Relaxed structures from a DFT study of Al on Zn's site in InGaZnO4 (P2/m)

They can include metastable forms and reference structures, such as a clean host or a free molecule. Learned potentials proposed many of the starting structures, and made any amorphous part.

A periodic cell (AlGa24In24O96Zn23, charge +1), relaxed in HSE06:
168
Lattice="-9.4983 3.2922 -8.6329 -2.0037 -9.8765 8.6329 -7.7547 6.5843 8.6329" pbc="T T T"
O -11.439 4.913 -5.447
O -8.611 3.282 -5.33
In -7.624 1.652 -4.307
In -10.492 3.299 -4.278
In -10.491 0.001 -4.205
O -6.646 0.003 -3.314
O -12.402 3.294 -3.298
O -9.538 -1.659 -3.16
O -9.538 1.66 -3.161
Zn -12.447 -0.003 -1.279
Zn -6.676 0.002 -1.322
Ga -3.802 1.645 -1.257
Zn -12.45 3.302 -1.307
Zn -6.691 3.298 -1.326
Zn -12.443 6.583 -1.327
Ga -9.543 -1.649 -1.208
Ga -9.544 1.654 -1.208
Ga -9.549 4.943 -1.235
Ga -15.335 8.231 -1.237
O -10.462 -3.297 -1.036
O -10.456 0.002 -1.045
O -4.684 -0.017 -1.048
O -10.465 3.3 -1.034
O -7.693 -1.642 -0.915
O -7.696 1.647 -0.914
O -13.472 1.653 -0.918
O -13.494 4.951 -0.929
O -9.539 -4.95 0.929
O -9.535 -1.649 0.927
O -3.721 -1.647 0.879
O -9.539 1.648 0.935
O -3.793 1.641 0.932
O -9.543 4.941 0.939
O -15.322 4.97 0.895
O -15.316 8.197 0.888
O -12.545 -3.309 1.039
O -6.768 -3.294 1.047
O -12.544 -0.005 1.036
O -1.057 -0.045 0.999
O -12.546 3.3 1.046
O -12.546 6.585 1.034
O -6.776 0.006 1.062
O -6.79 3.298 1.065
Ga -7.692 -4.938 1.233
Ga -13.456 -1.657 1.245
Ga -7.686 -1.646 1.242
Ga -13.458 1.647 1.241
Ga -13.465 4.946 1.229
Zn -10.564 -6.592 1.317
Zn -10.561 -3.3 1.319
Zn -4.785 -3.29 1.305
Zn -10.561 -0.002 1.332
Zn -4.793 -0.011 1.319
Ga -7.693 1.651 1.253
Zn -10.56 3.298 1.334
Ga -1.931 -1.661 1.354
Zn -16.328 6.586 1.382
O -7.697 -4.939 3.179
O -13.453 -1.653 3.19
O -1.934 -1.672 3.238
O -7.698 -1.645 3.188
O -13.451 1.644 3.187
O -7.715 1.662 3.215
O -13.47 4.941 3.176
O -7.716 4.923 3.218
O -13.47 8.236 3.171
O -10.604 -3.296 3.306
O -4.83 -3.287 3.299
O -10.605 -0.003 3.315
O -4.846 -0.011 3.314
O -16.365 3.3 3.309
O -10.576 3.292 3.333
O -4.852 3.286 3.322
O -16.384 6.585 3.338
O -10.608 6.592 3.307
In -6.753 -6.581 4.303
In -9.626 -4.939 4.306
In -12.502 -3.297 4.31
In -6.751 -3.293 4.3
In -15.379 -1.653 4.325
In -9.629 -1.652 4.314
In -12.507 -0.007 4.315
In -6.754 -0.002 4.313
In -15.379 1.642 4.312
In -9.635 1.637 4.336
In -3.875 1.641 4.316
In -12.507 3.293 4.298
In -6.753 3.291 4.321
In -15.379 4.935 4.328
In -9.636 4.951 4.331
In -12.511 6.591 4.297
In -3.887 -4.932 4.35
In -3.886 -1.648 4.354
O -8.652 -6.58 5.315
O -2.904 -6.584 5.327
O -14.398 -3.302 5.319
O -8.65 -3.294 5.314
O -14.403 -0.006 5.325
O -8.653 -0.005 5.323
O -14.401 3.288 5.316
O -5.809 -8.224 5.427
O -11.548 -4.934 5.447
O -5.811 -4.933 5.441
O -2.915 -3.291 5.358
O -11.555 -1.65 5.443
O -5.812 -1.649 5.446
O -17.302 1.638 5.448
O -11.562 1.648 5.434
O -8.654 3.293 5.434
O -11.567 4.94 5.425
O -5.819 1.652 5.456
Zn -2.947 -6.596 7.321
Zn -8.697 -3.29 7.301
Zn -14.443 -0.002 7.313
Zn -8.699 0.012 7.312
Zn -14.44 3.293 7.304
Al -8.712 3.292 7.268
Zn -8.697 6.571 7.305
Ga -5.812 -4.941 7.394
Ga -5.814 -1.652 7.394
Ga -11.554 -1.644 7.386
Ga -17.304 1.646 7.395
Ga -5.841 1.642 7.395
Ga -11.531 1.664 7.374
Ga -11.531 4.923 7.369
O -9.637 1.784 7.536
O -6.902 3.29 7.54
O -9.639 4.8 7.529
O -6.716 -6.59 7.588
O -12.467 -3.288 7.596
O -6.721 -3.295 7.599
O -18.228 0.004 7.595
O -12.442 0.018 7.589
O -6.728 -0.007 7.598
O -12.457 3.295 7.593
O -3.966 -8.254 7.701
O -3.97 -4.951 7.708
O -9.711 -4.934 7.713
O -15.49 -1.655 7.694
O -9.71 -1.633 7.708
O -15.461 1.65 7.707
O -11.476 1.654 9.509
O -5.8 -4.941 9.567
O -11.547 -1.638 9.561
O -5.806 -1.641 9.573
O -8.814 0.044 9.634
O -8.802 3.295 9.564
O -8.803 -3.286 9.698
O -14.539 -0.006 9.655
Ga -3.957 -8.247 9.873
Ga -9.707 -4.936 9.887
Zn -12.567 -3.286 9.95
Ga -15.462 -1.649 9.857
Ga -9.707 -1.634 9.872
Zn -12.553 0.015 9.938
Zn -6.813 -6.588 9.961
Zn -6.819 -3.296 9.96
Zn -6.82 0.006 9.955
Ga -9.685 1.663 9.984
O -9.696 -1.623 11.819
O -12.6 0.024 11.929
O -9.687 1.676 11.869
O -6.861 -3.302 11.955
In -8.76 -3.29 12.946
In -11.634 -1.635 12.932
In -8.75 -0.005 12.986
O -10.658 -3.28 13.947
O -7.825 -4.954 14.092

A periodic cell (AlGa24In24O96Zn23, charge +1), relaxed in DD-r2SCAN (24.7% exact exchange):
168
Lattice="-9.4467 3.2725 -8.5453 -1.9887 -9.8174 8.5453 -7.7065 6.545 8.5453" pbc="T T T"
O -11.376 4.883 -5.401
O -8.566 3.262 -5.285
In -7.584 1.641 -4.267
In -10.435 0.001 -4.166
In -10.435 3.279 -4.241
O -6.611 0.003 -3.281
O -12.333 3.274 -3.267
O -9.486 -1.65 -3.13
O -9.486 1.651 -3.13
Zn -12.375 -0.003 -1.264
Zn -6.638 0.002 -1.305
Zn -12.378 3.282 -1.291
Zn -6.653 3.278 -1.309
Zn -12.372 6.543 -1.311
Ga -9.492 -1.64 -1.196
Ga -9.494 1.644 -1.195
Ga -3.785 1.636 -1.243
Ga -9.499 4.913 -1.222
Ga -15.249 8.18 -1.226
O -10.403 -3.278 -1.027
O -10.398 0.001 -1.037
O -4.66 -0.016 -1.038
O -10.407 3.28 -1.025
O -7.652 -1.633 -0.912
O -13.397 1.643 -0.916
O -7.656 1.637 -0.91
O -13.419 4.921 -0.926
O -9.484 -4.921 0.916
O -9.48 -1.639 0.914
O -3.701 -1.638 0.866
O -9.485 1.637 0.922
O -3.771 1.631 0.918
O -15.233 4.94 0.883
O -9.488 4.912 0.925
O -15.226 8.148 0.876
O -12.474 -3.289 1.021
O -6.731 -3.274 1.028
O -12.473 -0.005 1.018
O -6.739 0.005 1.042
O -1.052 -0.044 0.979
O -12.475 3.281 1.028
O -6.753 3.278 1.045
O -12.475 6.546 1.016
Ga -7.648 -4.909 1.21
Ga -13.378 -1.647 1.221
Ga -7.642 -1.636 1.219
Ga -13.379 1.636 1.218
Ga -7.649 1.641 1.23
Ga -13.387 4.916 1.207
Zn -10.506 -6.553 1.29
Zn -10.503 -3.28 1.293
Zn -4.761 -3.27 1.279
Ga -1.919 -1.651 1.324
Zn -10.503 -0.003 1.305
Zn -4.769 -0.012 1.292
Zn -10.503 3.278 1.308
Zn -16.235 6.546 1.356
O -7.652 -4.91 3.14
O -13.375 -1.643 3.149
O -7.654 -1.635 3.148
O -13.373 1.633 3.147
O -13.393 4.911 3.137
O -13.392 8.187 3.132
O -1.922 -1.663 3.196
O -7.671 1.652 3.174
O -7.672 4.893 3.176
O -10.543 -3.276 3.264
O -4.803 -3.268 3.256
O -10.544 -0.003 3.273
O -4.818 -0.012 3.271
O -16.271 3.28 3.266
O -10.516 3.273 3.291
O -4.825 3.266 3.278
O -16.29 6.546 3.296
O -10.547 6.552 3.265
In -12.435 3.273 4.249
In -12.438 6.551 4.25
In -6.714 -6.542 4.255
In -9.571 -4.91 4.257
In -3.864 -4.903 4.301
In -12.43 -3.277 4.261
In -6.712 -3.273 4.252
In -15.291 -1.643 4.275
In -9.573 -1.642 4.266
In -3.863 -1.639 4.305
In -12.435 -0.007 4.266
In -6.715 -0.003 4.264
In -15.29 1.632 4.262
In -9.578 1.627 4.286
In -3.853 1.631 4.266
In -6.715 3.271 4.269
In -15.29 4.906 4.28
In -9.579 4.92 4.281
O -8.601 -6.54 5.26
O -2.887 -6.545 5.271
O -14.315 -3.283 5.263
O -8.599 -3.275 5.259
O -2.899 -3.272 5.303
O -14.32 -0.006 5.269
O -8.602 -0.004 5.268
O -14.317 3.268 5.261
O -5.775 -8.175 5.371
O -11.481 -4.904 5.39
O -5.778 -4.904 5.384
O -11.489 -1.64 5.385
O -5.779 -1.639 5.388
O -17.202 1.628 5.39
O -11.495 1.638 5.377
O -5.785 1.643 5.397
O -8.603 3.273 5.378
O -11.499 4.911 5.369
Zn -2.927 -6.557 7.249
Zn -8.644 -3.271 7.231
Zn -14.356 -0.003 7.241
Zn -8.647 0.01 7.24
Zn -14.354 3.272 7.233
Al -8.66 3.272 7.204
Zn -8.645 6.532 7.234
Ga -5.779 -4.911 7.32
Ga -11.489 -1.635 7.312
Ga -5.781 -1.642 7.32
Ga -17.205 1.634 7.32
Ga -5.806 1.634 7.319
Ga -11.466 1.652 7.3
Ga -11.465 4.895 7.296
O -6.677 -6.55 7.511
O -12.394 -3.269 7.517
O -6.681 -3.275 7.521
O -18.121 0.002 7.516
O -12.37 0.017 7.51
O -6.687 -0.006 7.519
O -9.583 1.771 7.462
O -12.383 3.275 7.514
O -6.856 3.27 7.464
O -9.584 4.774 7.455
O -3.944 -8.204 7.617
O -9.655 -4.905 7.629
O -3.947 -4.921 7.623
O -15.4 -1.645 7.609
O -9.654 -1.624 7.624
O -15.372 1.639 7.622
O -11.408 1.643 9.409
O -5.763 -4.912 9.465
O -11.477 -1.628 9.461
O -5.768 -1.632 9.472
O -14.454 -0.006 9.549
O -8.761 0.043 9.527
O -8.747 3.275 9.455
O -8.75 -3.266 9.59
Ga -15.369 -1.639 9.748
Ga -3.93 -8.198 9.761
Zn -6.774 -6.549 9.846
Ga -9.647 -4.906 9.775
Zn -12.494 -3.267 9.836
Zn -6.779 -3.276 9.845
Ga -9.647 -1.625 9.761
Zn -12.481 0.015 9.825
Zn -6.78 0.005 9.84
Ga -9.625 1.653 9.866
O -9.636 -1.613 11.69
O -9.626 1.667 11.738
O -6.819 -3.282 11.824
O -12.524 0.024 11.8
In -8.706 -3.271 12.809
In -11.563 -1.626 12.796
In -8.696 -0.005 12.848
O -10.593 -3.261 13.804
O -7.777 -4.925 13.945

A periodic cell (AlGa24In24O96Zn23, charge +1), relaxed in r2SCAN:
168
Lattice="-9.5138 3.2959 -8.5977 -2.0024 -9.8877 8.5977 -7.7605 6.5918 8.5977" pbc="T T T"
O -11.458 4.918 -5.438
O -8.626 3.286 -5.325
In -7.637 1.653 -4.294
In -10.509 3.302 -4.27
In -10.509 0.001 -4.194
O -6.658 0.003 -3.294
O -12.42 3.297 -3.282
O -9.553 -1.662 -3.148
O -9.553 1.663 -3.148
Zn -12.463 -0.003 -1.27
Zn -6.687 0.003 -1.31
Zn -12.465 3.305 -1.297
Zn -6.701 3.301 -1.314
Zn -12.459 6.59 -1.316
Ga -9.56 -1.651 -1.201
Ga -3.814 1.649 -1.246
Ga -9.562 1.655 -1.201
Ga -9.567 4.947 -1.227
Ga -15.356 8.238 -1.229
O -10.483 -3.301 -1.028
O -10.477 0.002 -1.039
O -4.7 -0.015 -1.038
O -10.486 3.303 -1.026
O -7.704 -1.644 -0.916
O -7.707 1.649 -0.913
O -13.488 1.655 -0.919
O -13.509 4.955 -0.929
O -9.554 -4.956 0.919
O -9.55 -1.65 0.918
O -3.731 -1.649 0.87
O -9.555 1.649 0.926
O -3.801 1.644 0.92
O -9.558 4.946 0.928
O -15.343 4.975 0.886
O -15.337 8.205 0.88
O -12.557 -3.312 1.021
O -6.774 -3.297 1.028
O -12.555 -0.005 1.019
O -6.781 0.006 1.044
O -1.054 -0.044 0.978
O -12.557 3.304 1.03
O -6.795 3.302 1.046
O -12.557 6.592 1.018
Ga -7.7 -4.944 1.214
Ga -13.471 -1.659 1.225
Ga -7.695 -1.648 1.223
Ga -13.472 1.648 1.222
Ga -7.702 1.653 1.234
Ga -13.479 4.951 1.211
Zn -10.579 -6.599 1.294
Zn -10.577 -3.303 1.298
Zn -4.795 -3.294 1.284
Ga -1.931 -1.662 1.323
Zn -10.576 -0.003 1.311
Zn -4.803 -0.011 1.297
Zn -10.576 3.301 1.313
Zn -16.348 6.592 1.362
O -13.487 8.245 3.148
O -7.707 -4.945 3.156
O -13.47 -1.655 3.166
O -1.935 -1.676 3.209
O -7.708 -1.647 3.165
O -13.468 1.645 3.164
O -7.725 1.664 3.191
O -13.487 4.946 3.153
O -7.727 4.928 3.193
O -10.618 -3.299 3.277
O -4.837 -3.292 3.268
O -10.618 -0.003 3.287
O -4.852 -0.012 3.284
O -16.385 3.303 3.279
O -10.59 3.296 3.305
O -4.86 3.29 3.292
O -16.405 6.592 3.31
O -10.62 6.598 3.279
In -6.762 -6.588 4.281
In -9.638 -4.945 4.283
In -3.89 -4.938 4.323
In -12.517 -3.301 4.287
In -6.759 -3.296 4.278
In -15.398 -1.655 4.302
In -9.641 -1.653 4.292
In -3.89 -1.65 4.328
In -12.522 -0.007 4.293
In -6.763 -0.003 4.291
In -15.398 1.644 4.289
In -9.645 1.64 4.314
In -3.88 1.643 4.291
In -12.522 3.296 4.275
In -6.763 3.294 4.3
In -15.397 4.941 4.306
In -9.647 4.955 4.31
In -12.526 6.598 4.276
O -8.662 -6.587 5.299
O -2.907 -6.591 5.309
O -14.416 -3.307 5.302
O -8.66 -3.298 5.298
O -2.919 -3.295 5.34
O -14.421 -0.006 5.309
O -8.663 -0.004 5.308
O -14.418 3.291 5.301
O -5.815 -8.233 5.407
O -11.562 -4.94 5.425
O -5.818 -4.939 5.42
O -11.569 -1.652 5.422
O -5.818 -1.651 5.424
O -17.323 1.639 5.426
O -11.576 1.65 5.414
O -5.824 1.653 5.434
O -8.666 3.296 5.421
O -11.58 4.946 5.406
Zn -2.948 -6.602 7.295
Zn -8.706 -3.295 7.278
Zn -14.458 -0.003 7.289
Zn -8.708 0.009 7.289
Ga -11.548 1.663 7.349
Zn -14.455 3.297 7.281
Al -8.72 3.296 7.261
Ga -11.548 4.931 7.345
Zn -8.707 6.58 7.283
Ga -5.82 -4.946 7.368
Ga -5.821 -1.654 7.368
Ga -11.571 -1.648 7.361
Ga -17.327 1.647 7.369
Ga -5.846 1.645 7.368
O -9.649 1.781 7.516
O -6.905 3.293 7.513
O -9.651 4.811 7.509
O -6.73 -6.596 7.562
O -12.487 -3.293 7.569
O -6.734 -3.298 7.572
O -18.253 0.002 7.568
O -12.463 0.017 7.563
O -6.738 -0.006 7.572
O -12.476 3.299 7.567
O -3.968 -8.261 7.666
O -3.971 -4.956 7.672
O -9.72 -4.94 7.678
O -15.505 -1.657 7.66
O -9.719 -1.637 7.673
O -15.477 1.651 7.671
O -5.807 -4.947 9.52
O -11.561 -1.642 9.516
O -5.811 -1.644 9.527
O -11.492 1.654 9.466
O -8.802 3.298 9.498
O -8.806 -3.291 9.644
O -14.55 -0.006 9.601
O -8.817 0.042 9.579
Ga -3.958 -8.255 9.817
Ga -9.714 -4.942 9.832
Ga -15.475 -1.651 9.804
Ga -9.714 -1.638 9.817
Zn -6.821 -6.595 9.904
Zn -12.581 -3.292 9.894
Zn -6.826 -3.3 9.903
Zn -12.568 0.014 9.882
Zn -6.827 0.005 9.897
Ga -9.692 1.663 9.917
O -9.705 -1.625 11.759
O -9.693 1.68 11.804
O -6.866 -3.306 11.889
O -12.612 0.023 11.865
In -8.767 -3.295 12.888
In -11.645 -1.638 12.875
In -8.757 -0.005 12.924
O -10.667 -3.284 13.898
O -7.83 -4.959 14.034

A periodic cell (AlGa48In48O192Zn47, charge +1), relaxed in r2SCAN:
336
Lattice="17.2743 0 0 -1.7533 0 -17.1954 -7.7605 13.1835 8.5977" pbc="T T T"
O 14.483 0 -16.168
O 8.722 0.006 -16.139
Ga 2.053 1.645 -15.968
Ga 13.57 1.648 -15.967
Ga 7.813 1.652 -15.951
Zn -0.816 0 -15.888
Zn 10.702 0.003 -15.886
O 2.057 1.649 -14.027
O 13.568 1.647 -14.023
O 7.792 1.667 -13.994
O -0.852 -0.001 -13.906
O 4.906 -0.001 -13.904
O 10.657 0.007 -13.9
O -0.85 3.296 -13.907
O 4.936 3.296 -13.878
O 10.66 3.296 -13.899
In 14.519 0 -12.897
In 0.124 1.647 -12.896
In 5.877 1.638 -12.871
In 11.641 1.649 -12.893
In -2.754 3.296 -12.9
In 3.001 3.296 -12.908
In 8.759 3.296 -12.891
In 0.124 4.945 -12.896
In 11.641 4.943 -12.893
In 5.877 4.954 -12.871
O 1.106 0 -11.885
O 12.614 0 -11.884
O 1.107 3.296 -11.888
O 12.617 3.296 -11.885
O -4.661 6.592 -11.884
O 1.106 6.592 -11.885
O 6.857 6.598 -11.88
O -1.804 1.648 -11.77
O 3.948 1.649 -11.774
O 9.692 1.661 -11.754
O 6.856 3.296 -11.763
O -1.805 4.944 -11.77
O 3.948 4.943 -11.774
O 9.692 4.932 -11.754
O -1.806 8.24 -11.771
O 3.952 8.242 -11.771
O 9.709 8.24 -11.772
Zn 1.073 0.004 -9.905
Zn 6.816 0.008 -9.902
Zn 12.568 0.007 -9.904
Zn 1.063 3.296 -9.911
Al 6.803 3.296 -9.925
Zn 12.577 3.296 -9.908
Zn -4.706 6.585 -9.904
Zn 1.073 6.588 -9.905
Zn 6.816 6.584 -9.902
Zn -4.695 9.888 -9.911
Zn 1.059 9.89 -9.907
Zn 6.817 9.887 -9.908
Ga -1.807 1.648 -9.829
Ga 9.676 1.647 -9.824
Ga 3.975 1.662 -9.84
Ga -1.807 4.944 -9.829
Ga 3.975 4.93 -9.84
Ga 9.676 4.945 -9.824
Ga -1.806 8.236 -9.828
Ga 3.95 8.242 -9.833
Ga 9.708 8.247 -9.833
O 5.874 1.781 -9.674
O 8.616 3.296 -9.675
O 5.874 4.811 -9.673
O 3.065 0.017 -9.627
O 14.548 0.003 -9.629
O -2.724 3.296 -9.628
O 3.046 3.296 -9.622
O -2.727 6.589 -9.629
O 3.064 6.575 -9.627
O 8.787 6.599 -9.623
O -2.719 9.886 -9.628
O 3.038 9.887 -9.629
O 8.794 9.892 -9.633
O 0.045 1.65 -9.524
O 11.526 1.661 -9.53
O 0.045 4.942 -9.524
O 11.526 4.931 -9.53
O -5.719 8.241 -9.526
O 0.046 8.236 -9.525
O 5.801 8.226 -9.522
O -5.718 11.533 -9.525
O 0.045 11.542 -9.515
O 5.797 11.534 -9.523
O -1.79 1.65 -7.679
O 4.033 1.653 -7.725
O 9.694 1.68 -7.711
O 6.722 3.296 -7.695
O -1.79 4.942 -7.679
O 4.033 4.939 -7.725
O 9.694 4.912 -7.711
O -1.792 8.234 -7.679
O 3.962 8.237 -7.677
O 9.715 8.235 -7.677
O -7.556 11.537 -7.678
O -1.795 11.533 -7.671
O 3.959 11.539 -7.674
O 0.983 0.004 -7.579
O 6.707 0.041 -7.617
O 12.472 0.01 -7.584
O 0.988 3.296 -7.574
O 12.479 3.296 -7.58
O -4.802 6.582 -7.584
O 0.983 6.588 -7.579
O 6.707 6.551 -7.617
O -4.793 9.885 -7.571
O 0.967 9.888 -7.569
O 6.721 9.88 -7.574
O -4.792 13.181 -7.567
Ga 0.06 1.65 -7.379
Ga 11.558 1.655 -7.383
Ga 0.06 4.942 -7.379
Ga 11.557 4.937 -7.383
Ga -5.707 8.238 -7.377
Ga 0.058 8.236 -7.376
Ga 5.809 8.232 -7.378
Ga -5.708 11.532 -7.372
Ga 0.054 11.536 -7.366
Ga 5.809 11.535 -7.373
Zn 2.958 0.012 -7.305
Zn 8.699 0.002 -7.301
Zn 14.456 0.005 -7.301
Ga 5.833 1.662 -7.276
Zn -2.814 3.296 -7.299
Zn 2.965 3.296 -7.313
Ga 5.833 4.931 -7.277
Zn -2.818 6.587 -7.301
Zn 2.958 6.58 -7.305
Zn 8.699 6.59 -7.301
Zn -2.815 9.881 -7.296
Zn 2.942 9.889 -7.296
Zn 8.699 9.891 -7.297
Zn -2.817 13.177 -7.286
Zn 8.689 3.296 -7.234
O 0.055 1.65 -5.437
O 5.831 1.678 -5.391
O 11.546 1.651 -5.443
O 0.055 4.943 -5.437
O 5.831 4.914 -5.391
O 11.545 4.941 -5.443
O -5.71 8.234 -5.434
O 0.054 8.234 -5.433
O 5.821 8.217 -5.438
O -5.709 11.531 -5.428
O 0.049 11.534 -5.422
O 5.808 11.534 -5.429
O 2.916 0.019 -5.324
O 8.649 0.011 -5.323
O 14.413 0.004 -5.319
O 2.926 3.296 -5.33
O 8.629 3.296 -5.288
O 14.412 3.296 -5.319
O -2.861 6.588 -5.319
O 2.916 6.573 -5.324
O 8.649 6.581 -5.323
O -2.858 9.883 -5.313
O 2.904 9.886 -5.313
O 8.659 9.886 -5.315
In 1.002 0.003 -4.31
In 12.514 0.003 -4.307
In 9.637 1.645 -4.293
In 15.393 1.65 -4.306
In 3.872 1.652 -4.274
In 1.001 3.296 -4.318
In 12.511 3.296 -4.31
In -1.881 4.942 -4.306
In 3.872 4.94 -4.274
In 9.637 4.947 -4.293
In 1.002 6.589 -4.309
In 6.767 6.598 -4.27
In 12.514 6.589 -4.307
In -1.88 8.235 -4.305
In 3.881 8.235 -4.311
In 9.638 8.24 -4.311
In -4.759 9.883 -4.302
In 1.001 9.883 -4.302
In 6.76 9.888 -4.306
In -7.637 11.535 -4.297
In -1.88 11.528 -4.303
In 3.88 11.534 -4.301
In -4.761 13.178 -4.307
In 0.997 13.18 -4.299
In 6.767 3.296 -4.194
O 4.858 0.003 -3.286
O 10.611 -0.001 -3.294
O 16.372 0.004 -3.296
O -0.901 3.296 -3.299
O 4.843 3.296 -3.26
O 10.61 3.296 -3.292
O -0.902 6.588 -3.296
O 4.858 6.589 -3.287
O 10.611 6.593 -3.294
O -6.661 9.883 -3.291
O -0.902 9.883 -3.291
O 4.86 9.879 -3.297
O -0.903 13.178 -3.283
O 1.948 1.654 -3.177
O 13.457 1.65 -3.18
O 1.948 4.938 -3.177
O 13.457 4.942 -3.18
O -3.811 8.235 -3.176
O 1.955 8.231 -3.182
O 7.715 8.243 -3.17
O -3.809 11.534 -3.174
O 1.949 11.535 -3.174
O 7.708 11.535 -3.173
O 7.721 1.634 -3.148
O 7.721 4.958 -3.148
Zn 10.575 0.003 -1.311
Zn 16.329 0.001 -1.313
Zn -0.946 3.296 -1.316
Zn 4.816 3.296 -1.273
Zn 10.576 3.296 -1.307
Zn -0.945 6.591 -1.313
Zn 4.816 6.595 -1.299
Zn 10.575 6.589 -1.311
Zn -0.944 9.889 -1.31
Zn 4.819 9.888 -1.314
Zn 10.573 9.886 -1.309
Ga 1.942 1.65 -1.228
Ga 7.712 1.643 -1.2
Ga 13.461 1.649 -1.234
Ga 1.942 4.942 -1.228
Ga 7.712 4.949 -1.2
Ga 13.46 4.943 -1.234
Ga -3.813 8.237 -1.233
Ga 1.948 8.235 -1.236
Ga 7.709 8.243 -1.223
Ga -3.81 11.534 -1.236
Ga 1.947 11.528 -1.235
Ga 7.707 11.54 -1.23
O 1.032 0.002 -1.037
O 12.546 0.002 -1.03
O 1.03 3.296 -1.032
O 6.799 3.296 -1.041
O 12.547 3.296 -1.03
O 1.032 6.59 -1.037
O 6.794 6.595 -1.026
O 12.546 6.59 -1.031
O -4.723 9.889 -1.031
O 1.034 9.883 -1.036
O 6.794 9.89 -1.031
O 1.026 13.177 -1.025
O 3.793 1.645 -0.922
O 9.563 1.65 -0.909
O 15.308 1.648 -0.931
O -1.966 4.944 -0.931
O 3.793 4.947 -0.922
O 9.563 4.942 -0.909
O -1.964 8.242 -0.926
O 3.796 8.242 -0.928
O 9.559 8.234 -0.918
O -1.96 11.55 -0.925
O 3.794 11.535 -0.928
O 9.56 11.54 -0.927
O 1.958 1.649 0.924
O 7.716 1.65 0.931
O 13.475 1.649 0.925
O 1.958 4.944 0.924
O 7.716 4.942 0.931
O 13.475 4.944 0.925
O -3.801 8.237 0.924
O 1.958 8.239 0.919
O 7.718 8.243 0.926
O -3.798 11.538 0.921
O 1.955 11.54 0.921
O 7.722 11.542 0.919
O -1.039 3.296 1.029
O 4.73 3.296 1.034
O -1.038 6.593 1.027
O 4.721 6.595 1.03
O -1.04 9.896 1.024
O 4.721 9.891 1.027
O 10.48 9.888 1.029
O 10.479 3.296 1.056
O 10.476 6.586 1.056
Ga -1.951 4.945 1.228
Ga 3.806 4.948 1.227
Ga 9.567 4.941 1.244
Ga -1.951 8.241 1.224
Ga 3.806 8.244 1.226
Ga 9.567 8.24 1.231
Ga -1.951 11.544 1.22
Ga 3.807 11.537 1.221
Ga 9.572 11.54 1.222
Zn 0.936 3.296 1.307
Zn 6.702 3.296 1.331
Zn 12.46 3.296 1.311
Zn 0.938 6.592 1.307
Zn 6.696 6.599 1.311
Zn 12.456 6.59 1.309
Zn -4.819 9.887 1.302
Zn 0.939 9.885 1.301
Zn 6.699 9.895 1.302
O -1.953 4.945 3.172
O 3.811 4.944 3.169
O 9.545 4.926 3.201
O -1.952 8.242 3.168
O 3.804 8.245 3.169
O 9.563 8.242 3.175
O 3.804 11.542 3.163
O 9.568 11.541 3.165
O -1.94 11.559 3.16
O 0.902 6.593 3.289
O 6.659 6.593 3.292
O 12.411 6.585 3.296
O -4.857 9.89 3.285
O 0.899 9.89 3.283
O 6.656 9.893 3.284
In -1.002 6.592 4.298
In 4.753 6.598 4.291
In 10.511 6.596 4.299
In -3.881 8.241 4.297
In 1.876 8.241 4.301
In 7.633 8.248 4.295
In -1.001 9.888 4.292
In 4.755 9.893 4.295
In 10.514 9.893 4.295
In -3.879 11.541 4.286
In 1.877 11.536 4.287
In 7.634 11.541 4.293
In -0.994 13.177 4.328
O -2.901 9.896 5.3
O 2.853 9.892 5.307
O 8.611 9.893 5.307
O -5.806 11.544 5.416
O -0.046 11.533 5.428
O 5.703 11.54 5.422
Zn -2.944 13.18 7.298
Ga -5.813 11.54 7.362
Ga -0.051 11.532 7.375
Ga 5.701 11.538 7.365
O -0.967 13.18 7.572
